Relaxed surfaces of Zr33C30Au11Pd (P-3)

Miller indices refer to the conventional cell with roughly a = 5.8 Å, c = 36.7 Å. A slab's termination, or an adsorbate's site, needn't be the most stable one. Unless it was free, the lattice is the bulk crystal's, which may come from another functional.

A (0001) slab (11 Au, 30 C, 1 Pd and 33 Zr atoms), relaxed in RPBE with the first 60 atoms held:
75
Lattice="5.8244 0 0 -2.9122 5.0441 0 0 0 49.602" pbc="T T F"
Zr 3.867 0.028 12.561
Zr 1.002 1.681 12.561
Zr 3.867 3.335 12.561
C 0 0 13.693
C 0 3.363 13.693
C 2.912 1.681 13.765
Zr 1.942 0 15.217
Zr -0.971 1.682 15.217
Zr 1.941 3.362 15.217
C 3.883 0 16.508
C 0.971 1.681 16.508
C -1.942 3.363 16.508
Zr 0 0 17.895
Zr 2.912 1.681 17.9
Zr 0 3.363 17.896
C 1.942 0.001 19.245
C 4.853 1.681 19.245
C 1.942 3.362 19.245
Zr 3.883 0 20.602
Zr 0.97 1.681 20.602
Zr -1.941 3.363 20.602
C 0 0 21.968
C 2.912 1.681 21.969
C 0 3.363 21.968
Zr 1.941 0 23.32
Zr -0.971 1.681 23.32
Zr 1.941 3.363 23.32
C 3.883 0 24.687
C 0.971 1.681 24.687
C -1.942 3.363 24.687
Zr 0 0 26.046
Zr 2.912 1.681 26.046
Zr 0 3.363 26.046
C 1.941 0 27.404
C -0.971 1.681 27.404
C 1.941 3.363 27.404
Zr 3.883 0 28.771
Zr 0.971 1.681 28.771
Zr -1.941 3.363 28.771
C 0 0 30.123
C 2.912 1.681 30.123
C 0 3.363 30.123
Zr 1.941 0 31.489
Zr -0.971 1.681 31.489
Zr 1.942 3.363 31.489
C 0.97 1.682 32.847
C -1.941 3.363 32.847
C 0.97 5.043 32.847
Zr 0 0 34.196
Zr 2.912 1.681 34.195
Zr 0 3.363 34.191
C 1.941 0 35.583
C -0.97 1.681 35.583
C 1.941 3.363 35.583
Zr 3.882 0 36.874
Zr 0.971 1.682 36.874
Zr -1.941 3.362 36.874
C 0 3.363 38.326
C 0 0 38.398
C 2.912 1.681 38.398
Au 2.933 0.007 7.461
Au 1.452 2.5 7.461
Au 4.352 2.537 7.461
Pd 0 0 7.606
Au -0.156 1.679 10.003
Au 1.536 4.07 10.003
Au -1.38 4.34 10.003
Au 2.912 1.681 10.247
Zr -0.959 1.701 39.52
Zr 1.918 3.363 39.52
Zr -0.959 5.024 39.52
Au 0 3.363 41.821
Au 4.304 0.73 42.092
Au 1.392 0.951 42.092
Au 3.04 3.363 42.092

A (0001) slab with H added as an adsorbate (11 Au, 30 C, 1 H, 1 Pd and 33 Zr atoms), relaxed in RPBE with the first 67 atoms held:
76
Lattice="5.8244 0 0 -2.9122 5.0441 0 0 0 49.602" pbc="T T F"
Au 4.304 0.73 6.26
Au 1.392 0.951 6.26
Au 3.04 3.363 6.26
Au 0 3.363 6.531
Zr -0.959 1.701 8.832
Zr 1.918 3.363 8.832
Zr -0.959 5.024 8.832
C 0 0 9.954
C 2.912 1.681 9.954
C 0 3.363 10.026
Zr 3.882 0 11.478
Zr 0.971 1.682 11.478
Zr -1.941 3.362 11.478
C 1.941 0 12.769
C -0.97 1.681 12.769
C 1.941 3.363 12.769
Zr 0 0 14.156
Zr 2.912 1.681 14.157
Zr 0 3.363 14.161
C 0.97 1.682 15.505
C -1.941 3.363 15.505
C 0.97 5.043 15.505
Zr 1.941 0 16.863
Zr -0.971 1.681 16.863
Zr 1.942 3.363 16.863
C 0 0 18.229
C 2.912 1.681 18.229
C 0 3.363 18.229
Zr 3.883 0 19.581
Zr 0.971 1.681 19.581
Zr -1.941 3.363 19.581
C 1.941 0 20.948
C -0.971 1.681 20.948
C 1.941 3.363 20.948
Zr 0 0 22.306
Zr 2.912 1.681 22.306
Zr 0 3.363 22.307
C 3.883 0 23.665
C 0.971 1.681 23.665
C -1.942 3.363 23.665
Zr 1.941 0 25.032
Zr -0.971 1.681 25.032
Zr 1.941 3.363 25.032
C 0 0 26.384
C 2.912 1.681 26.383
C 0 3.363 26.384
Zr 3.883 0 27.75
Zr 0.97 1.681 27.75
Zr -1.941 3.363 27.75
C 1.942 0.001 29.108
C 4.853 1.681 29.108
C 1.942 3.362 29.108
Zr 0 0 30.457
Zr 2.912 1.681 30.452
Zr 0 3.363 30.456
C 3.883 0 31.844
C 0.971 1.681 31.844
C -1.942 3.363 31.844
Zr 1.942 0 33.135
Zr -0.971 1.682 33.135
Zr 1.941 3.362 33.135
C 2.912 1.681 34.587
C 0 0 34.659
C 0 3.363 34.659
Zr 3.867 0.028 35.791
Zr 1.002 1.681 35.791
Zr 3.867 3.335 35.791
Au 1.439 3.533 38.142
Au 2.669 1.042 38.186
Au -0.304 1.09 38.25
Au -1.494 3.651 38.572
Au 1.223 1.962 40.8
Pd 2.669 4.485 40.774
Au 4.129 2.003 40.976
Au -0.256 4.48 41.043
H 4.247 0.235 41.659

A (0001) slab with H added as an adsorbate (11 Au, 30 C, 1 H, 1 Pd and 33 Zr atoms), relaxed in RPBE with the first 67 atoms held:
76
Lattice="5.8244 0 0 -2.9122 5.0441 0 0 0 49.602" pbc="T T F"
Au 4.304 0.73 6.26
Au 1.392 0.951 6.26
Au 3.04 3.363 6.26
Au 0 3.363 6.531
Zr -0.959 1.701 8.832
Zr 1.918 3.363 8.832
Zr -0.959 5.024 8.832
C 0 0 9.954
C 2.912 1.681 9.954
C 0 3.363 10.026
Zr 3.882 0 11.478
Zr 0.971 1.682 11.478
Zr -1.941 3.362 11.478
C 1.941 0 12.769
C -0.97 1.681 12.769
C 1.941 3.363 12.769
Zr 0 0 14.156
Zr 2.912 1.681 14.157
Zr 0 3.363 14.161
C 0.97 1.682 15.505
C -1.941 3.363 15.505
C 0.97 5.043 15.505
Zr 1.941 0 16.863
Zr -0.971 1.681 16.863
Zr 1.942 3.363 16.863
C 0 0 18.229
C 2.912 1.681 18.229
C 0 3.363 18.229
Zr 3.883 0 19.581
Zr 0.971 1.681 19.581
Zr -1.941 3.363 19.581
C 1.941 0 20.948
C -0.971 1.681 20.948
C 1.941 3.363 20.948
Zr 0 0 22.306
Zr 2.912 1.681 22.306
Zr 0 3.363 22.307
C 3.883 0 23.665
C 0.971 1.681 23.665
C -1.942 3.363 23.665
Zr 1.941 0 25.032
Zr -0.971 1.681 25.032
Zr 1.941 3.363 25.032
C 0 0 26.384
C 2.912 1.681 26.383
C 0 3.363 26.384
Zr 3.883 0 27.75
Zr 0.97 1.681 27.75
Zr -1.941 3.363 27.75
C 1.942 0.001 29.108
C 4.853 1.681 29.108
C 1.942 3.362 29.108
Zr 0 0 30.457
Zr 2.912 1.681 30.452
Zr 0 3.363 30.456
C 3.883 0 31.844
C 0.971 1.681 31.844
C -1.942 3.363 31.844
Zr 1.942 0 33.135
Zr -0.971 1.682 33.135
Zr 1.941 3.362 33.135
C 2.912 1.681 34.587
C 0 0 34.659
C 0 3.363 34.659
Zr 3.867 0.028 35.791
Zr 1.002 1.681 35.791
Zr 3.867 3.335 35.791
Au 2.797 1.611 38.118
Au -0.281 1.575 38.25
Au 1.405 3.98 38.349
Au -1.485 4.264 38.399
Pd 2.816 5.018 40.778
Au 4.229 2.535 40.921
Au -0.072 5.035 40.886
Au 1.408 2.513 40.951
H -0.109 1.546 41.57

A (0001) slab with H added as an adsorbate (11 Au, 30 C, 1 H, 1 Pd and 33 Zr atoms), relaxed in RPBE with the first 67 atoms held:
76
Lattice="5.8244 0 0 -2.9122 5.0441 0 0 0 49.602" pbc="T T F"
Au 4.304 0.73 6.26
Au 1.392 0.951 6.26
Au 3.04 3.363 6.26
Au 0 3.363 6.531
Zr -0.959 1.701 8.832
Zr 1.918 3.363 8.832
Zr -0.959 5.024 8.832
C 0 0 9.954
C 2.912 1.681 9.954
C 0 3.363 10.026
Zr 3.882 0 11.478
Zr 0.971 1.682 11.478
Zr -1.941 3.362 11.478
C 1.941 0 12.769
C -0.97 1.681 12.769
C 1.941 3.363 12.769
Zr 0 0 14.156
Zr 2.912 1.681 14.157
Zr 0 3.363 14.161
C 0.97 1.682 15.505
C -1.941 3.363 15.505
C 0.97 5.043 15.505
Zr 1.941 0 16.863
Zr -0.971 1.681 16.863
Zr 1.942 3.363 16.863
C 0 0 18.229
C 2.912 1.681 18.229
C 0 3.363 18.229
Zr 3.883 0 19.581
Zr 0.971 1.681 19.581
Zr -1.941 3.363 19.581
C 1.941 0 20.948
C -0.971 1.681 20.948
C 1.941 3.363 20.948
Zr 0 0 22.306
Zr 2.912 1.681 22.306
Zr 0 3.363 22.307
C 3.883 0 23.665
C 0.971 1.681 23.665
C -1.942 3.363 23.665
Zr 1.941 0 25.032
Zr -0.971 1.681 25.032
Zr 1.941 3.363 25.032
C 0 0 26.384
C 2.912 1.681 26.383
C 0 3.363 26.384
Zr 3.883 0 27.75
Zr 0.97 1.681 27.75
Zr -1.941 3.363 27.75
C 1.942 0.001 29.108
C 4.853 1.681 29.108
C 1.942 3.362 29.108
Zr 0 0 30.457
Zr 2.912 1.681 30.452
Zr 0 3.363 30.456
C 3.883 0 31.844
C 0.971 1.681 31.844
C -1.942 3.363 31.844
Zr 1.942 0 33.135
Zr -0.971 1.682 33.135
Zr 1.941 3.362 33.135
C 2.912 1.681 34.587
C 0 0 34.659
C 0 3.363 34.659
Zr 3.867 0.028 35.791
Zr 1.002 1.681 35.791
Zr 3.867 3.335 35.791
Au 2.925 1.665 38.108
Au -0.148 1.678 38.344
Au 1.536 4.039 38.327
Au -1.347 4.316 38.347
Pd 2.916 5.023 40.722
Au 1.463 2.477 40.898
Au 4.362 2.517 40.906
Au 0.032 5.03 40.905
H 2.858 5.031 42.269

A (0001) slab (11 Au, 30 C, 1 Pd and 33 Zr atoms), relaxed in RPBE with the first 67 atoms held:
75
Lattice="5.8244 0 0 -2.9122 5.0441 0 0 0 49.602" pbc="T T F"
Au 4.304 0.73 6.26
Au 1.392 0.951 6.26
Au 3.04 3.363 6.26
Au 0 3.363 6.531
Zr -0.959 1.701 8.832
Zr 1.918 3.363 8.832
Zr -0.959 5.024 8.832
C 0 0 9.954
C 2.912 1.681 9.954
C 0 3.363 10.026
Zr 3.882 0 11.478
Zr 0.971 1.682 11.478
Zr -1.941 3.362 11.478
C 1.941 0 12.769
C -0.97 1.681 12.769
C 1.941 3.363 12.769
Zr 0 0 14.156
Zr 2.912 1.681 14.157
Zr 0 3.363 14.161
C 0.97 1.682 15.505
C -1.941 3.363 15.505
C 0.97 5.043 15.505
Zr 1.941 0 16.863
Zr -0.971 1.681 16.863
Zr 1.942 3.363 16.863
C 0 0 18.229
C 2.912 1.681 18.229
C 0 3.363 18.229
Zr 3.883 0 19.581
Zr 0.971 1.681 19.581
Zr -1.941 3.363 19.581
C 1.941 0 20.948
C -0.971 1.681 20.948
C 1.941 3.363 20.948
Zr 0 0 22.306
Zr 2.912 1.681 22.306
Zr 0 3.363 22.307
C 3.883 0 23.665
C 0.971 1.681 23.665
C -1.942 3.363 23.665
Zr 1.941 0 25.032
Zr -0.971 1.681 25.032
Zr 1.941 3.363 25.032
C 0 0 26.384
C 2.912 1.681 26.383
C 0 3.363 26.384
Zr 3.883 0 27.75
Zr 0.97 1.681 27.75
Zr -1.941 3.363 27.75
C 1.942 0.001 29.108
C 4.853 1.681 29.108
C 1.942 3.362 29.108
Zr 0 0 30.457
Zr 2.912 1.681 30.452
Zr 0 3.363 30.456
C 3.883 0 31.844
C 0.971 1.681 31.844
C -1.942 3.363 31.844
Zr 1.942 0 33.135
Zr -0.971 1.682 33.135
Zr 1.941 3.362 33.135
C 2.912 1.681 34.587
C 0 0 34.659
C 0 3.363 34.659
Zr 3.867 0.028 35.791
Zr 1.002 1.681 35.791
Zr 3.867 3.335 35.791
Au 2.928 1.678 38.076
Au 1.56 4.063 38.347
Au -1.356 4.339 38.35
Au -0.144 1.675 38.359
Pd -2.884 5.035 40.733
Au -1.449 2.536 40.881
Au 1.478 2.485 40.873
Au 0.057 5.042 40.873

A (0001) slab with OH added as an adsorbate (11 Au, 30 C, 1 H, 1 O, 1 Pd and 33 Zr atoms), relaxed in RPBE with the first 68 atoms held:
77
Lattice="5.8244 0 0 -2.9122 5.0441 0 0 0 49.602" pbc="T T F"
Au 2.933 0.007 6.211
Au 1.452 2.5 6.211
Au 4.352 2.537 6.211
Pd 0 0 6.356
Au -0.156 1.679 8.753
Au 1.536 4.07 8.753
Au -1.38 4.34 8.753
Au 2.912 1.681 8.997
Zr 3.867 0.028 11.311
Zr 1.002 1.681 11.311
Zr 3.867 3.335 11.311
C 0 0 12.443
C 0 3.363 12.443
C 2.912 1.681 12.515
Zr 1.942 0 13.967
Zr -0.971 1.682 13.967
Zr 1.941 3.362 13.967
C 3.883 0 15.258
C 0.971 1.681 15.258
C -1.942 3.363 15.258
Zr 0 0 16.645
Zr 2.912 1.681 16.65
Zr 0 3.363 16.646
C 1.942 0.001 17.995
C 4.853 1.681 17.995
C 1.942 3.362 17.995
Zr 3.883 0 19.352
Zr 0.97 1.681 19.352
Zr -1.941 3.363 19.352
C 0 0 20.718
C 2.912 1.681 20.719
C 0 3.363 20.718
Zr 1.941 0 22.07
Zr -0.971 1.681 22.07
Zr 1.941 3.363 22.07
C 3.883 0 23.437
C 0.971 1.681 23.437
C -1.942 3.363 23.437
Zr 0 0 24.796
Zr 2.912 1.681 24.796
Zr 0 3.363 24.796
C 1.941 0 26.154
C -0.971 1.681 26.154
C 1.941 3.363 26.154
Zr 3.883 0 27.521
Zr 0.971 1.681 27.521
Zr -1.941 3.363 27.521
C 0 0 28.873
C 2.912 1.681 28.873
C 0 3.363 28.873
Zr 1.941 0 30.239
Zr -0.971 1.681 30.239
Zr 1.942 3.363 30.239
C 0.97 1.682 31.597
C -1.941 3.363 31.597
C 0.97 5.043 31.597
Zr 0 0 32.946
Zr 2.912 1.681 32.945
Zr 0 3.363 32.941
C 1.941 0 34.333
C -0.97 1.681 34.333
C 1.941 3.363 34.333
Zr 3.882 0 35.624
Zr 0.971 1.682 35.624
Zr -1.941 3.362 35.624
C 0 0 37.148
C 2.912 1.681 37.148
C 0 3.363 37.076
Zr 4.846 1.652 38.27
Zr 1.904 3.402 38.266
Zr -0.919 5.042 38.309
Au 3.841 0.157 40.571
Au -0.638 2.937 40.73
Au 0.739 0.355 40.82
Au 2.4 2.576 40.847
O 4.975 0.027 42.624
H 4.814 0.808 43.181

A (0001) slab with OH added as an adsorbate (11 Au, 30 C, 1 H, 1 O, 1 Pd and 33 Zr atoms), relaxed in RPBE with the first 68 atoms held:
77
Lattice="5.8244 0 0 -2.9122 5.0441 0 0 0 49.602" pbc="T T F"
Au 2.933 0.007 6.211
Au 1.452 2.5 6.211
Au 4.352 2.537 6.211
Pd 0 0 6.356
Au -0.156 1.679 8.753
Au 1.536 4.07 8.753
Au -1.38 4.34 8.753
Au 2.912 1.681 8.997
Zr 3.867 0.028 11.311
Zr 1.002 1.681 11.311
Zr 3.867 3.335 11.311
C 0 0 12.443
C 0 3.363 12.443
C 2.912 1.681 12.515
Zr 1.942 0 13.967
Zr -0.971 1.682 13.967
Zr 1.941 3.362 13.967
C 3.883 0 15.258
C 0.971 1.681 15.258
C -1.942 3.363 15.258
Zr 0 0 16.645
Zr 2.912 1.681 16.65
Zr 0 3.363 16.646
C 1.942 0.001 17.995
C 4.853 1.681 17.995
C 1.942 3.362 17.995
Zr 3.883 0 19.352
Zr 0.97 1.681 19.352
Zr -1.941 3.363 19.352
C 0 0 20.718
C 2.912 1.681 20.719
C 0 3.363 20.718
Zr 1.941 0 22.07
Zr -0.971 1.681 22.07
Zr 1.941 3.363 22.07
C 3.883 0 23.437
C 0.971 1.681 23.437
C -1.942 3.363 23.437
Zr 0 0 24.796
Zr 2.912 1.681 24.796
Zr 0 3.363 24.796
C 1.941 0 26.154
C -0.971 1.681 26.154
C 1.941 3.363 26.154
Zr 3.883 0 27.521
Zr 0.971 1.681 27.521
Zr -1.941 3.363 27.521
C 0 0 28.873
C 2.912 1.681 28.873
C 0 3.363 28.873
Zr 1.941 0 30.239
Zr -0.971 1.681 30.239
Zr 1.942 3.363 30.239
C 0.97 1.682 31.597
C -1.941 3.363 31.597
C 0.97 5.043 31.597
Zr 0 0 32.946
Zr 2.912 1.681 32.945
Zr 0 3.363 32.941
C 1.941 0 34.333
C -0.97 1.681 34.333
C 1.941 3.363 34.333
Zr 3.882 0 35.624
Zr 0.971 1.682 35.624
Zr -1.941 3.362 35.624
C 0 0 37.148
C 2.912 1.681 37.148
C 0 3.363 37.076
Zr 4.84 1.659 38.343
Zr 1.917 3.388 38.253
Zr -0.935 5.036 38.252
Au 1.998 1.882 40.612
Au -2.304 4.366 40.614
Au 0.727 4.644 40.573
Au -0.676 2.201 41.221
O 4.137 0.884 42.699
H 4.818 0.434 43.23

A (0001) slab (11 Au, 30 C, 1 Pd and 33 Zr atoms), relaxed in RPBE with the first 68 atoms held:
75
Lattice="5.8244 0 0 -2.9122 5.0441 0 0 0 49.602" pbc="T T F"
Au 2.933 0.007 6.211
Au 1.452 2.5 6.211
Au 4.352 2.537 6.211
Pd 0 0 6.356
Au -0.156 1.679 8.753
Au 1.536 4.07 8.753
Au -1.38 4.34 8.753
Au 2.912 1.681 8.997
Zr 3.867 0.028 11.311
Zr 1.002 1.681 11.311
Zr 3.867 3.335 11.311
C 0 0 12.443
C 0 3.363 12.443
C 2.912 1.681 12.515
Zr 1.942 0 13.967
Zr -0.971 1.682 13.967
Zr 1.941 3.362 13.967
C 3.883 0 15.258
C 0.971 1.681 15.258
C -1.942 3.363 15.258
Zr 0 0 16.645
Zr 2.912 1.681 16.65
Zr 0 3.363 16.646
C 1.942 0.001 17.995
C 4.853 1.681 17.995
C 1.942 3.362 17.995
Zr 3.883 0 19.352
Zr 0.97 1.681 19.352
Zr -1.941 3.363 19.352
C 0 0 20.718
C 2.912 1.681 20.719
C 0 3.363 20.718
Zr 1.941 0 22.07
Zr -0.971 1.681 22.07
Zr 1.941 3.363 22.07
C 3.883 0 23.437
C 0.971 1.681 23.437
C -1.942 3.363 23.437
Zr 0 0 24.796
Zr 2.912 1.681 24.796
Zr 0 3.363 24.796
C 1.941 0 26.154
C -0.971 1.681 26.154
C 1.941 3.363 26.154
Zr 3.883 0 27.521
Zr 0.971 1.681 27.521
Zr -1.941 3.363 27.521
C 0 0 28.873
C 2.912 1.681 28.873
C 0 3.363 28.873
Zr 1.941 0 30.239
Zr -0.971 1.681 30.239
Zr 1.942 3.363 30.239
C 0.97 1.682 31.597
C -1.941 3.363 31.597
C 0.97 5.043 31.597
Zr 0 0 32.946
Zr 2.912 1.681 32.945
Zr 0 3.363 32.941
C 1.941 0 34.333
C -0.97 1.681 34.333
C 1.941 3.363 34.333
Zr 3.882 0 35.624
Zr 0.971 1.682 35.624
Zr -1.941 3.362 35.624
C 0 0 37.148
C 2.912 1.681 37.148
C 0 3.363 37.076
Zr 4.844 1.664 38.27
Zr 1.917 3.387 38.273
Zr -0.937 5.035 38.273
Au 3.892 0.011 40.486
Au 0.86 0.018 40.868
Au 2.504 2.433 40.866
Au -0.414 2.637 40.851
